Relaxed surfaces of TaBa2Cs3O6 (C2/m)

Miller indices refer to the conventional cell with roughly a = 6.5 Å, b = 11.4 Å, c = 7.0 Å, beta = 108.2°. A slab's termination, or an adsorbate's site, needn't be the most stable one. Unless it was free, the lattice is the bulk crystal's, which may come from another functional.

A (001) slab (8 Ba, 12 Cs, 24 O and 4 Ta atoms), relaxed in r2SCAN+rVV10:
48
Lattice="6.4574 0 0 0 11.1815 0 0 0 29.6572" pbc="T T F"
Cs 1.166 5.591 8.28
Cs 5.279 1.969 8.434
Cs 5.279 9.213 8.434
O 6.029 0 10.213
O 3.589 1.479 10.362
O 0.227 4.146 10.407
O 0.227 7.036 10.407
O 3.589 9.702 10.362
O 2.724 5.591 10.453
Ba 1.198 1.866 11.328
Ba 1.198 9.315 11.328
Ta 4.404 0 11.503
Ba 4.331 3.777 11.5
Ba 4.331 7.405 11.5
Ta 1.092 5.591 11.649
O 2.735 0 12.621
O 5.288 1.439 12.586
O 5.288 9.742 12.586
O 1.918 4.127 12.707
O 1.918 7.054 12.707
O 5.866 5.591 12.759
Cs 0.138 0 14.716
Cs 3.341 1.881 14.771
Cs 3.341 9.3 14.771
Cs 0.07 3.71 14.886
Cs 3.273 5.591 14.941
Cs 0.07 7.472 14.886
O 4.003 0 16.898
O 1.494 1.463 16.95
O 0.676 5.591 17.036
O 1.494 9.718 16.95
O 4.581 4.151 17.071
O 4.581 7.03 17.071
Ta 2.319 0 18.008
Ba 5.538 1.814 18.158
Ta 5.465 5.591 18.154
Ba 5.538 9.368 18.158
Ba 2.213 3.725 18.33
Ba 2.213 7.457 18.33
O 0.687 0 19.204
O 3.184 1.445 19.25
O 6.28 4.112 19.295
O 6.28 7.07 19.295
O 3.184 9.736 19.25
O 3.839 5.591 19.445
Cs 4.589 3.622 21.223
Cs 4.589 7.56 21.223
Cs 2.245 0 21.377

A (131) slab (8 Ba, 12 Cs, 24 O and 4 Ta atoms), relaxed in r2SCAN+rVV10:
48
Lattice="8.7533 0 0 -3.9243 10.0875 0 0 0 25.8961" pbc="T T F"
Cs 7.314 2.665 8.02
Cs 0.525 5.926 8.596
Cs 1.935 9.369 8.613
O 4.773 10.086 8.731
Ba 2.304 0.936 8.854
O 2.186 3.574 8.881
O 3.386 6.089 8.901
Ba 5.564 7.632 8.865
O 4.662 2.399 9.036
O 5.846 4.903 9.075
Ta 3.961 4.264 9.298
O -0.753 8.528 9.435
O 3.919 4.259 11.166
O 2.544 0.398 11.361
O -2.643 7.81 11.4
Ta -0.746 8.552 11.442
O -0.076 6.614 11.543
O 1.155 9.269 11.511
Cs 8.345 0.155 11.581
Ba 4.861 1.738 11.613
Cs 1.033 3.488 11.589
Ba 6.486 5.204 11.616
Cs 2.749 6.972 11.629
O 7.141 2.778 12.431
O -0.772 8.578 13.465
Cs 1.948 1.113 14.315
Cs 3.62 4.384 14.267
Ba -0.117 6.151 14.28
Cs 5.336 7.867 14.307
Ba 1.508 9.617 14.284
O 5.214 2.087 14.385
O 6.444 4.741 14.353
O 7.749 0.869 14.535
Ta 7.115 2.803 14.454
O 0.259 3.546 14.496
O 2.45 7.097 14.73
O 7.121 2.828 16.462
Ta 2.408 7.092 16.598
O 0.523 6.452 16.821
O 1.707 8.957 16.86
Ba 7.989 0.332 17.042
Ba 0.805 3.724 17.031
O 2.983 5.267 16.995
O 4.183 7.782 17.015
O 1.596 1.269 17.165
Cs 4.434 1.987 17.283
Cs 5.844 5.429 17.3
Cs -0.945 8.691 17.876

A (10-1) slab (8 Ba, 12 Cs, 24 O and 4 Ta atoms), relaxed in r2SCAN+rVV10:
48
Lattice="7.9455 0 0 0 11.1815 0 0 0 25.7866" pbc="T T F"
Cs 2.195 5.591 8.214
Cs 2.158 1.82 8.614
Cs 2.158 9.362 8.614
O 4.416 0 8.672
Ba 6.143 1.885 8.815
Ba 6.143 9.296 8.815
O 4.794 4.193 8.866
O 4.794 6.988 8.866
O 7.539 4.211 9.051
O 7.539 6.971 9.051
Ta 6.108 5.591 9.268
O 0.055 0 9.39
O 6.062 5.591 11.141
O 6.586 1.481 11.336
O 6.586 9.701 11.336
Ta 0.042 0 11.405
Cs 4.014 0 11.533
O 1.445 1.468 11.495
O 1.445 9.713 11.495
Ba 0.076 3.694 11.578
Cs 3.82 3.695 11.579
Ba 0.076 7.487 11.578
Cs 3.82 7.487 11.579
O 1.795 5.591 12.344
O 7.924 0 13.443
Ba 1.699 1.897 14.209
Cs 5.899 1.896 14.208
Ba 1.699 9.285 14.209
Cs 5.899 9.286 14.208
O 0.33 4.123 14.292
Cs 5.705 5.591 14.253
O 0.33 7.059 14.292
Ta 1.732 5.591 14.382
O 3.133 4.11 14.45
O 3.133 7.072 14.45
O 3.658 0 14.646
O 1.719 5.591 16.396
Ta 3.612 0 16.518
O 2.18 1.38 16.736
O 2.18 9.802 16.736
O 4.925 1.398 16.92
O 4.925 9.784 16.92
Ba 3.577 3.706 16.971
Ba 3.577 7.476 16.971
O 5.303 5.591 17.114
Cs 7.562 3.771 17.173
Cs 7.562 7.411 17.173
Cs 7.525 0 17.573

A (20-1) slab (16 Ba, 24 Cs, 48 O and 8 Ta atoms), relaxed in r2SCAN+rVV10:
96
Lattice="8.7533 0 0 -3.2234 17.2073 0 0 0 29.1095" pbc="T T F"
Cs 6.751 1.619 7.361
Cs 0.517 6.949 7.947
Cs -1.249 15.287 7.92
O 0.012 1.731 9.048
O 2.352 5.319 8.999
O 0.7 13.95 9.006
O 5.497 8.204 9.113
O 3.718 16.923 9.161
O -1.671 10.495 9.372
Ba 0.618 11.544 9.734
Ba 2.262 2.978 9.773
Ba 4.686 5.853 9.753
Ba 3.009 14.43 9.763
Ta 8.608 0.115 10.141
Ta 6.986 8.745 10.154
O 0.226 8.856 10.337
O 5.573 15.383 10.382
O 1.785 0.31 10.514
O 7.192 6.751 10.617
Cs 3.391 9.298 10.854
O 4.593 3.415 11.024
O 2.968 12.088 11.048
Cs 4.951 0.61 11.131
Cs 7.428 3.618 11.084
Cs 5.812 12.227 11.065
Cs 1.201 6.316 11.463
Cs -0.444 14.891 11.474
O 7.948 0.66 11.804
O 6.327 9.235 11.856
O 2.075 3.592 12.271
O 3.991 5.869 12.272
O 0.463 12.198 12.286
O 2.372 14.511 12.287
Ta 3.995 3.94 12.895
Ta 2.367 12.555 12.896
Ba 0.065 9.681 13.01
Ba 4.767 15.36 13.04
Ba 1.634 1.12 13.066
Ba 6.34 6.781 13.052
O 5.896 4.219 13.509
O 2.433 10.622 13.515
O 4.018 2.012 13.569
O 4.264 12.88 13.582
O -0.114 7.363 14.386
O -1.709 15.972 14.362
Cs 2.829 7.377 14.55
Cs 5.182 10.236 14.502
Cs -1.211 13.067 14.547
Cs 6.789 1.625 14.607
Cs 0.388 4.484 14.56
Cs 1.205 16.002 14.562
O 3.331 4.498 14.723
O 1.703 13.096 14.747
O -0.8 9.849 15.54
O 4.483 16.189 15.528
O 0.784 1.239 15.595
O 6.074 7.642 15.6
Ba 1.583 10.741 16.043
Ba 3.152 2.181 16.099
Ba 5.631 5.08 16.057
Ba 3.981 13.708 16.069
Ta -0.778 7.921 16.215
Ta -2.373 16.513 16.214
O -0.774 5.992 16.837
O 1.142 8.269 16.839
O -2.378 14.557 16.822
O -0.469 16.87 16.823
O 5.644 2.626 17.253
O 4.022 11.201 17.306
Cs 2.017 5.545 17.646
Cs 0.438 14.178 17.636
Cs 4.543 8.243 18.025
Cs -1.733 11.251 17.979
Cs 2.935 16.841 18.044
O -1.376 8.446 18.086
O -2.974 16.98 18.061
Cs -0.174 2.563 18.256
O 4.778 5.111 18.493
O 1.432 11.551 18.595
O 3.175 13.686 18.728
O 2.991 3.005 18.772
Ta 4.984 3.116 18.956
Ta 3.363 11.746 18.969
Ba 0.955 8.884 19.336
Ba 5.739 14.639 19.346
Ba 2.6 0.317 19.376
Ba 7.285 6.008 19.356
O 4.889 1.366 19.737
O 5.029 12.145 19.948
O 6.474 3.657 19.997
O 0.865 6.542 20.111
O 3.205 10.13 20.061
O -0.706 15.119 20.103
Cs 2.7 4.912 21.162
Cs 1.243 13.782 21.19
Cs 5.219 10.242 21.749

A (001) slab (12 Ba, 18 Cs, 36 O and 6 Ta atoms), relaxed in r2SCAN+rVV10 with the first 30 atoms held:
72
Lattice="6.4574 0 0 0 11.1815 0 0 0 36.2958" pbc="T T F"
Cs 0.091 0 14.829
Cs 3.32 1.852 14.829
Cs 0.091 3.739 14.829
Cs 3.32 5.591 14.829
Cs 0.091 7.443 14.829
Cs 3.32 9.329 14.829
O 3.947 0 16.978
O 1.422 1.451 17.017
O 4.651 4.139 17.017
O 0.719 5.591 16.978
O 4.651 7.042 17.017
O 1.422 9.73 17.017
Ta 2.274 0 18.148
Ba 5.503 1.867 18.148
Ba 2.274 3.724 18.148
Ta 5.503 5.591 18.148
Ba 2.274 7.457 18.148
Ba 5.503 9.315 18.148
O 0.601 0 19.318
O 3.126 1.451 19.279
O 6.355 4.139 19.279
O 3.83 5.591 19.318
O 6.355 7.042 19.279
O 3.126 9.73 19.279
Cs 4.457 0 21.467
Cs 1.228 1.852 21.467
Cs 4.457 3.739 21.467
Cs 1.228 5.591 21.467
Cs 4.457 7.443 21.467
Cs 1.228 9.329 21.467
Cs 1.176 5.591 8.238
Cs 5.293 1.956 8.45
Cs 5.293 9.226 8.45
O 6.037 0 10.248
O 3.594 1.471 10.384
O 0.246 4.14 10.373
O 2.74 5.591 10.407
O 0.246 7.042 10.373
O 3.594 9.71 10.384
Ba 1.205 1.858 11.356
Ba 1.205 9.324 11.356
Ta 4.41 0 11.536
Ba 4.34 3.772 11.47
Ba 4.34 7.41 11.47
Ta 1.107 5.591 11.597
O 5.284 1.446 12.616
O 5.284 9.736 12.616
O 2.737 0 12.652
O 1.94 4.136 12.669
O 5.881 5.591 12.711
O 1.94 7.046 12.669
O 1.896 0 23.585
O 5.837 1.455 23.627
O 5.04 5.591 23.644
O 5.837 9.726 23.627
O 2.493 4.145 23.679
O 2.493 7.036 23.679
Ta 0.212 0 24.698
Ba 3.437 1.819 24.826
Ta 3.367 5.591 24.759
Ba 3.437 9.362 24.826
Ba 0.115 3.733 24.94
Ba 0.115 7.449 24.94
O 5.037 0 25.889
O 1.074 1.451 25.923
O 4.183 4.119 25.912
O 4.183 7.062 25.912
O 1.074 9.731 25.923
O 1.74 5.591 26.047
Cs 2.484 3.635 27.846
Cs 2.484 7.546 27.846
Cs 0.144 0 28.058

A (131) slab (12 Ba, 18 Cs, 36 O and 6 Ta atoms), relaxed in r2SCAN+rVV10 with the first 24 atoms held:
72
Lattice="8.7533 0 0 -3.9243 10.0875 0 0 0 31.3246" pbc="T T F"
O -0.815 8.583 13.619
O 5.246 2.063 14.219
O 6.472 4.706 14.235
Cs 1.953 1.094 14.297
Ta 7.142 2.778 14.305
Cs 3.577 4.462 14.313
Ba 0 6.141 14.307
Cs 5.18 7.822 14.305
Ba 1.606 9.503 14.303
O 7.812 0.851 14.375
O 0.284 3.494 14.392
O 2.42 7.061 14.992
O 7.1 2.784 16.333
O 0.483 6.352 16.933
O 1.709 8.994 16.949
Ba 7.914 0.343 17.022
Cs 4.341 2.023 17.019
Ba 0.767 3.704 17.017
Cs 5.943 5.383 17.011
Ta 2.379 7.067 17.019
Cs -1.186 8.751 17.028
O 3.048 5.14 17.09
O 4.274 7.782 17.106
O 1.581 1.262 17.706
Cs 7.297 2.682 8.019
Cs 0.515 5.946 8.628
O 8.721 0.01 8.696
Cs 1.928 9.379 8.674
O 2.191 3.612 8.837
Ba 2.301 0.958 8.913
Ba 5.569 7.651 8.898
O 4.652 2.423 9.029
O 5.825 4.938 9.017
O 3.366 6.139 8.963
Ta 3.961 4.291 9.289
O -0.76 8.567 9.538
O 3.922 4.268 11.157
Cs 8.3 0.137 11.542
O 2.511 0.415 11.479
O -2.66 7.825 11.461
Ta -0.777 8.567 11.546
Ba 4.864 1.744 11.616
Cs 1.052 3.466 11.556
Ba 6.49 5.216 11.615
O -0.091 6.643 11.629
Cs 2.726 6.953 11.648
O 1.127 9.26 11.614
O 7.178 2.775 12.297
O 2.342 7.071 19.028
O 8.393 0.586 19.71
Cs 6.794 2.892 19.677
O 0.858 3.202 19.696
Ba 3.03 4.629 19.709
Ba 4.656 8.101 19.708
Ta 1.543 1.278 19.779
Cs -0.285 6.379 19.768
O -1.744 9.43 19.846
Cs 1.22 9.708 19.782
O 3.427 2.02 19.864
O 5.598 5.577 20.167
O 1.527 1.278 21.786
Ta 5.56 5.554 22.036
O 3.695 4.907 22.308
O 4.868 7.422 22.296
Ba 3.951 2.194 22.426
O 6.154 3.706 22.361
Ba -1.534 8.887 22.412
O -1.424 6.233 22.488
O 0.799 9.835 22.629
Cs 7.592 0.466 22.651
Cs 0.252 3.899 22.696
Cs 2.223 7.163 23.306

A (10-1) slab (12 Ba, 18 Cs, 36 O and 6 Ta atoms), relaxed in r2SCAN+rVV10 with the first 24 atoms held:
72
Lattice="7.9455 0 0 0 11.1815 0 0 0 31.1819" pbc="T T F"
O 7.887 0 13.585
Ba 1.774 1.867 14.242
Cs 5.747 1.852 14.242
O 0.361 4.139 14.152
Ta 1.774 5.591 14.242
Cs 5.747 5.591 14.242
O 0.361 7.042 14.152
Ba 1.774 9.315 14.242
Cs 5.747 9.329 14.242
O 3.188 4.139 14.333
O 3.188 7.042 14.333
O 3.606 0 14.899
O 1.716 5.591 16.283
O 2.135 1.451 16.849
O 2.135 9.73 16.849
Ta 3.548 0 16.94
Cs 7.521 0 16.94
Ba 3.548 3.724 16.94
Cs 7.521 3.739 16.94
Cs 7.521 7.443 16.94
Ba 3.548 7.457 16.94
O 4.962 1.451 17.03
O 4.962 9.73 17.03
O 5.38 5.591 17.597
Cs 2.185 5.591 8.224
O 4.377 0 8.736
Cs 2.107 1.813 8.659
Cs 2.107 9.368 8.659
Ba 6.114 1.88 8.873
O 4.79 4.195 8.857
O 4.79 6.986 8.857
Ba 6.114 9.301 8.873
O 7.526 4.206 9.028
O 7.526 6.975 9.028
Ta 6.107 5.591 9.261
O 0.02 0 9.481
O 6.058 5.591 11.14
O 6.55 1.474 11.412
O 6.55 9.707 11.412
Ta 7.944 0 11.502
Cs 3.826 3.674 11.531
Cs 3.826 7.507 11.531
Cs 3.968 0 11.575
O 1.413 1.45 11.577
Ba 0.08 3.681 11.572
Ba 0.08 7.501 11.572
O 1.413 9.732 11.577
O 1.833 5.591 12.22
O 3.489 0 18.962
Ba 5.242 1.91 19.61
O 3.909 4.141 19.605
Cs 1.354 5.591 19.607
O 3.909 7.04 19.605
Ba 5.242 9.271 19.61
Cs 1.496 1.917 19.651
Ta 5.324 5.591 19.68
Cs 1.496 9.265 19.651
O 6.717 4.117 19.769
O 6.717 7.065 19.769
O 7.209 0 20.042
O 5.302 5.591 21.701
Ta 7.161 0 21.921
O 5.741 1.384 22.154
O 5.741 9.797 22.154
O 0.532 1.395 22.325
Ba 7.153 3.71 22.309
Ba 7.153 7.471 22.309
O 0.532 9.786 22.325
O 0.945 5.591 22.446
Cs 3.215 3.777 22.523
Cs 3.215 7.404 22.523
Cs 3.137 0 22.958
